Relaxed structures from a DFT study of these cases:
- MoF6 adsorbed on a full inhibitor layer of pyridine (bound by pyridine → C5H4N* + ½ H2; 4.7 per nm²) on bare W(110)
- the reaction MoF6 → MoF5* + F* at a full inhibitor layer of pyridine (bound by pyridine → C5H4N* + ½ H2; 4.7 per nm²) on bare W(110)
- the reaction [C5H4N]* + MoF6 → F* + [C5H4N]MoF5* at a full inhibitor layer of pyridine (bound by pyridine → C5H4N* + ½ H2; 4.7 per nm²) on bare W(110)
- MoF6 adsorbed on a full inhibitor layer of pyridine (bound by pyridine → C5H4N* + ½ H2; 4.7 per nm²), less one molecule per cell, on bare W(110)
- the reaction MoF6 → MoF5* + F* at a full inhibitor layer of pyridine (bound by pyridine → C5H4N* + ½ H2; 4.7 per nm²), less one molecule per cell, on bare W(110)
- the reaction MoF6 → MoF6* (between the inhibitors) at a full inhibitor layer of pyridine (bound by pyridine → C5H4N* + ½ H2; 4.7 per nm²), less one molecule per cell, on bare W(110)

They can include metastable forms and reference structures, such as a clean host or a free molecule. Learned potentials proposed many of the starting structures, and made any amorphous part.

A slab (C35F6H28MoN7W84, net moment 1.1 μB), relaxed in r2SCAN+rVV10 with the first 42 atoms held:
161
Lattice="12.9382 0 0 -5.9863 11.47 0 0 0 27.5" pbc="T T F"
W 3.862 0.273 6
W 11.586 0.819 6
W 6.373 1.365 6
W 1.159 1.912 6
W 8.883 2.458 6
W 3.669 3.004 6
W -1.545 3.55 6
W 6.179 4.096 6
W 0.965 4.643 6
W 8.69 5.189 6
W 3.476 5.735 6
W -1.738 6.281 6
W 5.986 6.827 6
W 0.772 7.374 6
W 8.497 7.92 6
W 3.283 8.466 6
W -1.931 9.012 6
W 5.793 9.558 6
W 0.579 10.104 6
W -4.635 10.651 6
W 3.09 11.197 6
W 0 0 8.235
W 7.724 0.546 8.235
W 2.51 1.092 8.235
W 10.235 1.639 8.235
W 5.021 2.185 8.235
W -0.193 2.731 8.235
W 7.531 3.277 8.235
W 2.317 3.823 8.235
W 10.042 4.37 8.235
W 4.828 4.916 8.235
W -0.386 5.462 8.235
W 7.338 6.008 8.235
W 2.124 6.554 8.235
W -3.09 7.101 8.235
W 4.635 7.647 8.235
W -0.579 8.193 8.235
W 7.145 8.739 8.235
W 1.931 9.285 8.235
W -3.283 9.832 8.235
W 4.441 10.378 8.235
W -0.772 10.924 8.235
W 8.718 5.19 10.434
W 3.278 8.46 10.446
W -1.924 9.004 10.425
W 3.092 11.181 10.447
W 3.857 0.283 10.476
W 11.569 0.801 10.48
W 6.37 1.367 10.478
W 1.171 1.919 10.457
W 8.874 2.459 10.451
W 3.695 3.029 10.494
W -1.545 3.541 10.475
W 6.189 4.099 10.511
W 0.965 4.65 10.468
W 3.486 5.73 10.501
W -1.722 6.286 10.489
W 6 6.835 10.5
W 0.765 7.368 10.463
W 8.497 7.94 10.457
W 5.787 9.548 10.457
W 0.544 10.097 10.458
W -4.661 10.637 10.46
W 7.773 0.527 12.606
W 2.5 1.11 12.573
W -0.145 2.678 12.64
W 7.526 3.251 12.635
W 7.35 6.005 12.646
W 1.901 9.254 12.625
W -0.822 10.951 12.61
W 6.909 11.428 12.631
W 10.212 1.604 12.691
W 2.26 3.796 12.69
W 10.001 4.31 12.679
W -0.368 5.42 12.671
W 2.106 6.588 12.651
W -3.086 7.131 12.659
W 4.683 7.641 12.661
W 7.166 8.729 12.744
W -3.279 9.882 12.665
W 4.431 10.337 12.677
W 4.97 2.256 12.783
W 4.8 4.935 12.813
W -0.601 8.241 12.799
N 6.04 0.641 14.239
C 6.905 1.793 14.224
C -0.611 1.426 14.397
C 6.353 6.007 14.52
C 3.877 3.969 14.583
N 5.149 6.707 14.594
N 10.953 1.401 14.663
N 10.067 4.966 14.732
C -2.999 6.325 14.658
F 2.011 6.611 14.741
F -0.612 8.241 14.705
C 2.497 9.541 14.684
C -3.954 9.846 14.692
N 3.824 9.901 14.707
N 2.459 4.018 14.804
F -0.186 5.385 14.754
N 7.821 9.12 14.802
H 1.287 0.9 15.239
C 0.23 0.991 15.436
H -0.713 10.521 15.354
C -0.168 11.454 15.443
C 7.449 2.191 15.489
H 8.143 3.023 15.48
H 5.689 3.436 15.521
C 4.621 3.373 15.59
H 0.885 2.926 15.676
H 7.884 5.038 15.665
C 6.941 5.557 15.725
C 4.559 6.886 15.808
H 3.616 7.401 15.8
H -2.873 8.121 15.806
C 4.511 9.97 15.847
H 5.552 10.237 15.75
H -2.566 11.055 15.804
C 10.5 1.212 15.903
C 1.879 3.298 15.86
H 10.417 3.291 15.867
C 10.254 4.351 15.906
C -2.89 7.048 15.853
H 0.869 8.893 15.919
C 1.885 9.254 15.908
C -3.406 10.378 15.877
H 9.428 1.201 16.026
H 6.437 8.197 16.009
C 7.333 8.79 16.003
Mo 1.298 5.364 16.17
C 6.309 0.42 16.626
C -0.241 0.832 16.742
C 7.146 1.564 16.66
C 4.049 2.801 16.754
C 2.695 2.704 16.853
C 6.376 5.82 16.948
C 11.353 1.025 16.986
C 5.149 6.489 16.983
F 0.497 6.889 17.041
C 10.284 5.03 17.106
C -2.737 6.415 17.071
C 2.595 9.325 17.103
C 3.93 9.694 17.077
C -3.917 10.046 17.119
C 7.917 9.2 17.188
F 0.07 4.423 17.275
F 2.696 5.538 17.4
H 0.447 0.596 17.542
H 4.696 2.424 17.535
H 0.112 11.319 17.52
H 7.582 1.902 17.593
H 2.21 2.228 17.696
H 6.874 5.517 17.863
H 4.639 6.7 17.911
H 10.933 0.95 17.981
H 10.461 4.484 18.022
H -2.642 7 17.979
H 2.107 9.044 18.03
H 4.536 9.744 17.974
H -3.456 10.433 18.023
H 7.492 8.877 18.13

A slab (C30F6H24MoN6W84), relaxed in r2SCAN+rVV10 with the first 42 atoms held:
151
Lattice="12.9382 0 0 -5.9863 11.47 0 0 0 27.5" pbc="T T F"
W 3.862 0.273 6
W 11.586 0.819 6
W 6.373 1.365 6
W 1.159 1.912 6
W 8.883 2.458 6
W 3.669 3.004 6
W -1.545 3.55 6
W 6.179 4.096 6
W 0.965 4.643 6
W 8.69 5.189 6
W 3.476 5.735 6
W -1.738 6.281 6
W 5.986 6.827 6
W 0.772 7.374 6
W 8.497 7.92 6
W 3.283 8.466 6
W -1.931 9.012 6
W 5.793 9.558 6
W 0.579 10.104 6
W -4.635 10.651 6
W 3.09 11.197 6
W 0 0 8.235
W 7.724 0.546 8.235
W 2.51 1.092 8.235
W 10.235 1.639 8.235
W 5.021 2.185 8.235
W -0.193 2.731 8.235
W 7.531 3.277 8.235
W 2.317 3.823 8.235
W 10.042 4.37 8.235
W 4.828 4.916 8.235
W -0.386 5.462 8.235
W 7.338 6.008 8.235
W 2.124 6.554 8.235
W -3.09 7.101 8.235
W 4.635 7.647 8.235
W -0.579 8.193 8.235
W 7.145 8.739 8.235
W 1.931 9.285 8.235
W -3.283 9.832 8.235
W 4.441 10.378 8.235
W -0.772 10.924 8.235
W 3.664 3.031 10.446
W 0.973 4.633 10.446
W 3.125 11.174 10.435
W 3.869 0.288 10.496
W 11.587 0.805 10.486
W 6.396 1.358 10.498
W 1.157 1.901 10.474
W 8.88 2.445 10.469
W -1.547 3.549 10.482
W 6.182 4.059 10.469
W 8.681 5.182 10.486
W 3.473 5.739 10.47
W -1.746 6.286 10.463
W 5.991 6.82 10.486
W 0.759 7.392 10.459
W 8.504 7.938 10.468
W 3.299 8.46 10.478
W -1.907 9.017 10.473
W 5.814 9.538 10.455
W 0.583 10.109 10.485
W -4.623 10.629 10.46
W 2.48 1.133 12.624
W 2.242 3.856 12.636
W -0.394 5.473 12.619
W 7.303 6.015 12.619
W 2.119 6.602 12.636
W -3.104 7.126 12.644
W 7.873 0.5 12.661
W 10.27 1.655 12.663
W 4.868 2.268 12.708
W -0.19 2.807 12.672
W 9.981 4.399 12.671
W 4.876 4.929 12.706
W 4.633 7.647 12.659
W -0.584 8.21 12.668
W 7.1 8.697 12.721
W 1.894 9.265 12.686
W -3.247 9.878 12.716
W 4.453 10.365 12.678
W -0.834 10.932 12.7
W 6.928 11.463 12.653
W 7.547 3.301 12.755
C 6.845 1.516 14.168
N 5.555 0.935 14.293
N 2.542 5.244 14.324
N -2.625 5.81 14.346
C 3.786 5.984 14.254
C -1.343 6.471 14.259
C -0.259 1.188 14.426
N 11.504 1.963 14.446
C 2.395 10.26 14.572
C -3.981 9.5 14.7
N 3.74 10.549 14.707
C 4.545 1.793 14.791
N 7.632 9.153 14.759
C 4.903 3.214 14.891
C 7.26 2.652 14.974
C 6.263 3.58 15.247
H 3.714 1.355 15.332
H 4.121 3.816 15.33
C 4.191 6.677 15.444
H 5.173 7.136 15.432
C -0.92 7.225 15.405
H 0.058 7.7 15.371
H 8.22 2.663 15.471
H 10.295 3.306 15.481
H 0.935 4.617 15.493
C 1.824 5.237 15.509
H 8.678 5.296 15.527
C 9.608 5.857 15.535
H 1.469 0.624 15.594
C 0.552 1.203 15.6
C 11.188 2.699 15.567
H 0.531 10.128 15.638
C 1.596 10.305 15.728
H 6.431 4.456 15.867
H 5.921 8.848 15.864
C 6.975 9.085 15.925
C -3.312 9.746 15.911
H -2.265 10.016 15.891
C 4.269 10.875 15.896
H 5.324 11.114 15.907
C 2.225 5.925 16.612
C -2.878 6.53 16.628
C 3.435 6.669 16.582
C -1.66 7.254 16.557
C 0.171 1.869 16.737
C -1.013 2.641 16.713
C 2.144 10.603 16.966
C 3.502 10.906 17.047
C 7.6 9.337 17.13
C -3.984 9.672 17.121
F 5.87 1.547 17.414
H -1.307 7.814 17.415
F 3.265 1.05 17.504
H 1.632 5.862 17.514
H 9.468 6.526 17.533
H 3.779 7.179 17.474
H 0.792 1.823 17.624
H -1.336 3.206 17.578
F -0.95 10.536 17.686
H 1.517 10.632 17.849
H -3.463 9.884 18.047
H 3.964 11.178 17.987
H 7.035 9.284 18.052
Mo 4.74 0.681 18.636
F 4.446 2.278 19.537
F 6.213 0.279 19.708
F -2.397 11.221 19.774

A slab (C30F6H24MoN6W84), relaxed in r2SCAN+rVV10 with the first 42 atoms held:
151
Lattice="12.9382 0 0 -5.9863 11.47 0 0 0 27.5" pbc="T T F"
W 3.862 0.273 6
W 11.586 0.819 6
W 6.373 1.365 6
W 1.159 1.912 6
W 8.883 2.458 6
W 3.669 3.004 6
W -1.545 3.55 6
W 6.179 4.096 6
W 0.965 4.643 6
W 8.69 5.189 6
W 3.476 5.735 6
W -1.738 6.281 6
W 5.986 6.827 6
W 0.772 7.374 6
W 8.497 7.92 6
W 3.283 8.466 6
W -1.931 9.012 6
W 5.793 9.558 6
W 0.579 10.104 6
W -4.635 10.651 6
W 3.09 11.197 6
W 0 0 8.235
W 7.724 0.546 8.235
W 2.51 1.092 8.235
W 10.235 1.639 8.235
W 5.021 2.185 8.235
W -0.193 2.731 8.235
W 7.531 3.277 8.235
W 2.317 3.823 8.235
W 10.042 4.37 8.235
W 4.828 4.916 8.235
W -0.386 5.462 8.235
W 7.338 6.008 8.235
W 2.124 6.554 8.235
W -3.09 7.101 8.235
W 4.635 7.647 8.235
W -0.579 8.193 8.235
W 7.145 8.739 8.235
W 1.931 9.285 8.235
W -3.283 9.832 8.235
W 4.441 10.378 8.235
W -0.772 10.924 8.235
W 3.663 3.031 10.445
W 0.972 4.633 10.445
W 3.126 11.174 10.434
W 3.869 0.288 10.496
W 11.588 0.805 10.485
W 6.396 1.359 10.499
W 1.157 1.901 10.473
W 8.879 2.444 10.469
W -1.547 3.549 10.481
W 6.18 4.059 10.47
W 8.681 5.182 10.486
W 3.473 5.74 10.47
W -1.747 6.287 10.464
W 5.992 6.821 10.486
W 0.76 7.392 10.459
W 8.504 7.939 10.468
W 3.299 8.462 10.48
W -1.907 9.017 10.473
W 5.814 9.539 10.454
W 0.583 10.11 10.486
W -4.623 10.629 10.46
W 2.478 1.13 12.624
W 2.241 3.857 12.634
W -0.393 5.472 12.62
W 7.303 6.016 12.617
W 2.117 6.605 12.638
W -3.101 7.125 12.642
W 7.876 0.502 12.663
W 10.269 1.655 12.662
W 4.864 2.267 12.707
W -0.19 2.807 12.673
W 9.98 4.398 12.67
W 4.876 4.929 12.705
W 4.634 7.647 12.659
W -0.583 8.21 12.667
W 7.101 8.697 12.724
W 1.891 9.267 12.689
W -3.246 9.878 12.715
W 4.454 10.365 12.68
W -0.834 10.932 12.699
W 6.927 11.464 12.65
W 7.543 3.302 12.753
C 6.848 1.516 14.168
C 3.788 5.993 14.249
N 5.557 0.937 14.29
N 2.545 5.251 14.321
N -2.631 5.806 14.344
C -1.344 6.457 14.262
C -0.258 1.183 14.427
N 11.507 1.963 14.444
C 2.395 10.26 14.576
C -3.974 9.497 14.7
N 3.741 10.545 14.71
C 4.547 1.792 14.792
N 7.641 9.146 14.763
C 4.9 3.215 14.887
C 7.259 2.658 14.966
C 6.262 3.589 15.232
H 3.716 1.353 15.33
H 4.117 3.813 15.33
C 4.204 6.669 15.446
H 5.181 7.137 15.429
C -0.914 7.2 15.413
H 0.066 7.668 15.38
H 8.219 2.675 15.463
H 10.302 3.313 15.474
H 0.952 4.602 15.495
C 1.843 5.22 15.515
H 8.663 5.305 15.517
C 9.599 5.854 15.532
H 1.465 0.615 15.6
C 0.55 1.198 15.602
C 11.193 2.703 15.562
H 0.53 10.144 15.642
C 1.597 10.315 15.732
H 6.429 4.47 15.844
H 5.935 8.837 15.874
C 6.988 9.077 15.931
C -3.301 9.745 15.908
H -2.255 10.018 15.883
C 4.272 10.871 15.898
H 5.328 11.106 15.907
C 2.258 5.884 16.626
C -2.882 6.516 16.629
C 3.466 6.633 16.594
C -1.655 7.227 16.564
C 0.171 1.868 16.737
C -1.01 2.645 16.709
C 2.146 10.615 16.969
C 3.506 10.908 17.048
C 7.617 9.332 17.134
C -3.969 9.669 17.12
F 5.849 1.594 17.428
H -1.297 7.776 17.428
F 3.253 1.066 17.5
H 1.678 5.802 17.535
H 9.464 6.512 17.534
H 3.82 7.127 17.491
H 0.791 1.822 17.624
H -1.332 3.214 17.572
F -0.942 10.572 17.691
H 1.518 10.653 17.85
H -3.445 9.883 18.045
H 3.97 11.18 17.988
H 7.055 9.278 18.058
Mo 4.724 0.712 18.641
F 4.406 2.304 19.544
F 6.193 0.324 19.722
F -2.413 11.239 19.769

A slab (C30F6H24MoN6W84, net moment 1 μB), relaxed in r2SCAN+rVV10 with the first 42 atoms held:
151
Lattice="12.9382 0 0 -5.9863 11.47 0 0 0 27.5" pbc="T T F"
W 3.862 0.273 6
W 11.586 0.819 6
W 6.373 1.365 6
W 1.159 1.912 6
W 8.883 2.458 6
W 3.669 3.004 6
W -1.545 3.55 6
W 6.179 4.096 6
W 0.965 4.643 6
W 8.69 5.189 6
W 3.476 5.735 6
W -1.738 6.281 6
W 5.986 6.827 6
W 0.772 7.374 6
W 8.497 7.92 6
W 3.283 8.466 6
W -1.931 9.012 6
W 5.793 9.558 6
W 0.579 10.104 6
W -4.635 10.651 6
W 3.09 11.197 6
W 0 0 8.235
W 7.724 0.546 8.235
W 2.51 1.092 8.235
W 10.235 1.639 8.235
W 5.021 2.185 8.235
W -0.193 2.731 8.235
W 7.531 3.277 8.235
W 2.317 3.823 8.235
W 10.042 4.37 8.235
W 4.828 4.916 8.235
W -0.386 5.462 8.235
W 7.338 6.008 8.235
W 2.124 6.554 8.235
W -3.09 7.101 8.235
W 4.635 7.647 8.235
W -0.579 8.193 8.235
W 7.145 8.739 8.235
W 1.931 9.285 8.235
W -3.283 9.832 8.235
W 4.441 10.378 8.235
W -0.772 10.924 8.235
W 3.663 3.032 10.446
W 0.972 4.633 10.445
W 3.126 11.174 10.435
W 3.869 0.288 10.496
W 11.588 0.805 10.486
W 6.395 1.359 10.498
W 1.157 1.901 10.473
W 8.879 2.444 10.47
W -1.547 3.549 10.481
W 6.18 4.059 10.469
W 8.681 5.182 10.485
W 3.473 5.74 10.47
W -1.747 6.287 10.464
W 5.991 6.82 10.486
W 0.759 7.393 10.459
W 8.504 7.938 10.467
W 3.298 8.462 10.479
W -1.907 9.018 10.473
W 5.813 9.539 10.454
W 0.584 10.11 10.487
W -4.623 10.629 10.46
W 2.479 1.13 12.626
W 2.24 3.858 12.637
W -0.393 5.472 12.619
W 7.302 6.015 12.616
W 2.117 6.606 12.634
W -3.103 7.124 12.641
W 6.928 11.463 12.65
W 7.879 0.501 12.665
W 10.271 1.655 12.663
W 4.863 2.268 12.706
W -0.189 2.807 12.673
W 9.981 4.398 12.67
W 4.877 4.929 12.707
W 4.633 7.647 12.659
W -0.583 8.21 12.668
W 7.1 8.697 12.721
W 1.892 9.267 12.687
W -3.247 9.877 12.714
W 4.454 10.365 12.679
W -0.835 10.931 12.699
W 7.543 3.301 12.751
C 6.843 1.519 14.163
N 5.554 0.936 14.286
N 2.541 5.253 14.323
N -2.625 5.807 14.344
C 3.785 5.988 14.251
C -1.343 6.466 14.26
C -0.254 1.183 14.426
N 11.511 1.961 14.447
C 2.395 10.274 14.573
C -3.984 9.492 14.696
N 3.742 10.554 14.707
C 4.542 1.786 14.79
N 7.631 9.143 14.758
C 4.893 3.209 14.891
C 7.254 2.658 14.964
C 6.253 3.581 15.242
H 3.72 1.344 15.343
H 4.109 3.805 15.335
C 4.197 6.679 15.441
H 5.18 7.134 15.427
C -0.919 7.218 15.405
H 0.056 7.696 15.371
H 8.211 2.671 15.467
H 10.303 3.303 15.484
H 0.934 4.63 15.494
C 1.826 5.247 15.509
H 8.678 5.29 15.524
C 9.609 5.849 15.534
H 1.477 0.621 15.595
C 0.559 1.2 15.598
C 11.197 2.697 15.568
H 0.53 10.157 15.642
C 1.597 10.322 15.728
H 6.419 4.458 15.86
H 5.924 8.837 15.869
C 6.978 9.074 15.926
C -3.311 9.741 15.901
H -2.265 10.017 15.881
C 4.273 10.873 15.896
H 5.33 11.106 15.906
C 2.231 5.933 16.612
C -2.876 6.52 16.628
C 3.443 6.672 16.581
C -1.659 7.246 16.558
C 0.185 1.87 16.734
C -1 2.642 16.711
C 2.147 10.612 16.969
C 3.507 10.903 17.047
C 7.607 9.33 17.129
C -3.978 9.667 17.114
F 5.907 1.509 17.345
H -1.308 7.807 17.416
F 3.24 1.024 17.454
H 1.639 5.874 17.515
H 9.472 6.512 17.535
H 3.791 7.18 17.472
H 0.813 1.828 17.616
H -1.321 3.208 17.576
F -0.931 10.489 17.628
H 1.52 10.649 17.85
H -3.454 9.885 18.037
H 3.971 11.171 17.988
H 7.046 9.276 18.053
Mo 4.765 0.654 18.571
F 4.535 2.302 19.399
F 6.265 0.228 19.635
F -2.357 11.145 19.68

A slab (C30F6H24MoN6W84), relaxed in r2SCAN+rVV10 with the first 42 atoms held:
151
Lattice="12.9382 0 0 -5.9863 11.47 0 0 0 27.5" pbc="T T F"
W 3.862 0.273 6
W 11.586 0.819 6
W 6.373 1.365 6
W 1.159 1.912 6
W 8.883 2.458 6
W 3.669 3.004 6
W -1.545 3.55 6
W 6.179 4.096 6
W 0.965 4.643 6
W 8.69 5.189 6
W 3.476 5.735 6
W -1.738 6.281 6
W 5.986 6.827 6
W 0.772 7.374 6
W 8.497 7.92 6
W 3.283 8.466 6
W -1.931 9.012 6
W 5.793 9.558 6
W 0.579 10.104 6
W -4.635 10.651 6
W 3.09 11.197 6
W 0 0 8.235
W 7.724 0.546 8.235
W 2.51 1.092 8.235
W 10.235 1.639 8.235
W 5.021 2.185 8.235
W -0.193 2.731 8.235
W 7.531 3.277 8.235
W 2.317 3.823 8.235
W 10.042 4.37 8.235
W 4.828 4.916 8.235
W -0.386 5.462 8.235
W 7.338 6.008 8.235
W 2.124 6.554 8.235
W -3.09 7.101 8.235
W 4.635 7.647 8.235
W -0.579 8.193 8.235
W 7.145 8.739 8.235
W 1.931 9.285 8.235
W -3.283 9.832 8.235
W 4.441 10.378 8.235
W -0.772 10.924 8.235
W 0.979 4.626 10.45
W 8.503 7.935 10.45
W -1.898 9.01 10.429
W 3.861 0.279 10.47
W 11.585 0.814 10.497
W 6.379 1.364 10.477
W 1.152 1.897 10.486
W 8.876 2.466 10.504
W 3.678 3.021 10.455
W -1.543 3.552 10.491
W 6.18 4.085 10.481
W 8.693 5.189 10.491
W 3.478 5.736 10.492
W -1.737 6.271 10.464
W 5.975 6.813 10.49
W 0.772 7.381 10.459
W 3.287 8.458 10.463
W 5.808 9.543 10.488
W 0.581 10.116 10.47
W -4.636 10.63 10.455
W 3.105 11.185 10.451
W 2.503 1.121 12.572
W 10.279 1.636 12.647
W 5.061 2.176 12.624
W -0.37 5.457 12.626
W 7.259 6.023 12.596
W -3.075 7.13 12.593
W -0.599 8.235 12.64
W 7.795 0.537 12.731
W -0.187 2.775 12.678
W 7.529 3.219 12.682
W 2.265 3.785 12.687
W 9.981 4.463 12.736
W 2.107 6.581 12.705
W 4.559 7.677 12.733
W 7.125 8.735 12.662
W 1.86 9.267 12.652
W -3.256 9.859 12.665
W 4.39 10.406 12.658
W -0.844 10.909 12.664
W 4.834 4.887 12.784
W 6.938 11.43 12.766
C -1.328 6.584 14.175
N 5.402 0.806 14.33
F 8.695 3.853 14.315
C 6.657 1.51 14.36
N -2.576 5.918 14.386
C -0.363 1.259 14.47
N 11.416 2.05 14.457
F 7.325 7.153 14.548
N 7.421 9.91 14.496
C 2.234 10.328 14.5
C -4.128 9.876 14.575
N 3.551 10.764 14.647
C 1.903 5.755 14.706
F 4.78 4.252 14.819
N 2.119 4.404 14.754
F 4.624 7.887 14.84
Mo 5.581 6.12 14.941
H 0.06 7.993 15.035
C -0.875 7.465 15.207
H 3.6 0.379 15.272
C 4.543 0.889 15.417
H 5.601 9.631 15.429
H 10.199 3.398 15.483
H 0.377 10 15.523
C 7.009 2.096 15.617
C 11.066 2.769 15.58
C 9.787 5.968 15.638
C 6.659 9.696 15.606
H 1.265 0.602 15.714
C 0.355 1.191 15.695
H 7.98 2.553 15.71
C 1.413 10.291 15.652
H 2.481 2.698 15.83
F 6.922 5.122 15.849
H 8.885 5.393 15.766
H 10.975 0.104 15.91
C 2.223 3.744 15.908
C 1.783 6.431 15.926
H 1.742 7.512 15.933
C -3.553 9.771 15.866
H -2.474 9.767 15.939
C 3.981 11.197 15.858
C -1.485 7.515 16.428
F 4.444 6.091 16.469
C 4.892 1.497 16.581
C 6.17 2.089 16.693
C -2.624 6.709 16.654
C -0.081 1.808 16.835
C -1.215 2.641 16.765
C 7.203 9.54 16.848
C 1.889 10.646 16.893
C -4.334 9.607 16.982
C 3.2 11.131 16.986
C 2.023 4.371 17.125
C 1.802 5.739 17.128
H -1.074 8.13 17.222
H 4.184 1.517 17.401
H 6.479 2.556 17.62
H -1.567 3.199 17.623
H -3.118 6.69 17.617
H 6.553 9.37 17.696
H 0.463 1.691 17.765
H 1.25 10.603 17.767
H 9.6 0.003 17.927
H 2.092 3.803 18.043
H -3.874 9.496 17.959
H 1.701 6.277 18.065

A slab (C30F6H24MoN6W84), relaxed in r2SCAN+rVV10 with the first 42 atoms held:
151
Lattice="12.9382 0 0 -5.9863 11.47 0 0 0 27.5" pbc="T T F"
W 3.862 0.273 6
W 11.586 0.819 6
W 6.373 1.365 6
W 1.159 1.912 6
W 8.883 2.458 6
W 3.669 3.004 6
W -1.545 3.55 6
W 6.179 4.096 6
W 0.965 4.643 6
W 8.69 5.189 6
W 3.476 5.735 6
W -1.738 6.281 6
W 5.986 6.827 6
W 0.772 7.374 6
W 8.497 7.92 6
W 3.283 8.466 6
W -1.931 9.012 6
W 5.793 9.558 6
W 0.579 10.104 6
W -4.635 10.651 6
W 3.09 11.197 6
W 0 0 8.235
W 7.724 0.546 8.235
W 2.51 1.092 8.235
W 10.235 1.639 8.235
W 5.021 2.185 8.235
W -0.193 2.731 8.235
W 7.531 3.277 8.235
W 2.317 3.823 8.235
W 10.042 4.37 8.235
W 4.828 4.916 8.235
W -0.386 5.462 8.235
W 7.338 6.008 8.235
W 2.124 6.554 8.235
W -3.09 7.101 8.235
W 4.635 7.647 8.235
W -0.579 8.193 8.235
W 7.145 8.739 8.235
W 1.931 9.285 8.235
W -3.283 9.832 8.235
W 4.441 10.378 8.235
W -0.772 10.924 8.235
W 3.669 3.02 10.439
W -1.907 9.008 10.442
W 3.858 0.276 10.473
W 11.582 0.809 10.508
W 6.375 1.37 10.48
W 1.155 1.898 10.479
W 8.881 2.452 10.532
W -1.542 3.54 10.496
W 6.191 4.084 10.481
W 0.973 4.631 10.451
W 8.712 5.174 10.465
W 3.475 5.746 10.477
W -1.729 6.285 10.451
W 5.978 6.82 10.461
W 0.769 7.391 10.453
W 8.499 7.92 10.46
W 3.281 8.467 10.469
W 5.807 9.532 10.493
W 0.576 10.121 10.474
W -4.638 10.627 10.46
W 3.1 11.195 10.472
W 2.498 1.12 12.57
W 5.033 2.185 12.623
W 10.068 4.454 12.623
W 4.81 4.929 12.634
W -0.349 5.465 12.637
W 7.356 6.004 12.613
W -3.095 7.12 12.637
W -0.604 8.22 12.639
W 7.753 0.511 12.708
W -0.153 2.784 12.654
W 7.434 3.24 12.722
W 2.294 3.794 12.697
W 2.108 6.592 12.682
W 7.084 8.663 12.676
W 1.866 9.265 12.665
W -3.272 9.853 12.667
W 4.392 10.424 12.66
W -0.848 10.909 12.676
W 10.338 1.612 12.77
W 4.579 7.692 12.776
W 6.951 11.407 12.754
F 9.24 3.166 14.08
C -1.295 6.625 14.214
N 5.436 0.817 14.33
C 6.646 1.616 14.333
C -0.13 1.26 14.446
N -2.508 5.865 14.364
N 11.67 2.082 14.484
F 7.403 4.835 14.517
N 7.371 9.85 14.494
C 2.24 10.407 14.472
C -4.185 9.748 14.562
N 3.546 10.908 14.608
F 4.845 4.765 14.712
C 2.086 5.801 14.701
N 2.29 4.45 14.751
Mo 5.981 6.416 14.786
F 4.508 7.751 14.973
H 0.116 7.885 15.24
H 3.76 0.166 15.367
C -0.814 7.34 15.354
C 4.639 0.789 15.464
H 10.605 3.543 15.544
F 7.493 7.315 15.496
H 5.545 9.743 15.453
H 0.417 9.984 15.517
H 1.563 0.59 15.586
C 0.685 1.224 15.611
C 6.976 2.24 15.585
C -1.49 2.88 15.593
C 9.872 5.772 15.623
C 6.607 9.799 15.623
C 1.433 10.342 15.635
H 7.907 2.779 15.658
H 8.994 5.15 15.695
H 2.831 2.77 15.795
C 3.96 11.375 15.82
H 10.944 0.312 15.866
C 2.602 3.821 15.886
C 2.166 6.512 15.907
H 2.075 7.59 15.89
H -2.531 9.501 15.916
C -3.603 9.635 15.852
C 4.959 1.441 16.612
C -1.422 7.246 16.574
C 0.371 1.917 16.746
C 6.163 2.183 16.678
C -0.735 2.792 16.72
F 5.791 5.924 16.684
C -2.563 6.422 16.708
C 7.159 9.772 16.87
C 1.897 10.736 16.866
C 3.186 11.289 16.946
C -4.378 9.687 16.983
C 2.686 4.493 17.091
C 2.467 5.864 17.095
H -1.005 7.757 17.434
H 4.292 1.367 17.462
H 0.984 1.828 17.635
H 6.443 2.699 17.587
H -0.986 3.419 17.566
H -3.069 6.306 17.657
H 6.514 9.744 17.739
H 1.266 10.671 17.744
H 9.573 0.185 17.883
H 2.967 3.958 17.989
H 2.572 6.432 18.012
H -3.917 9.62 17.963
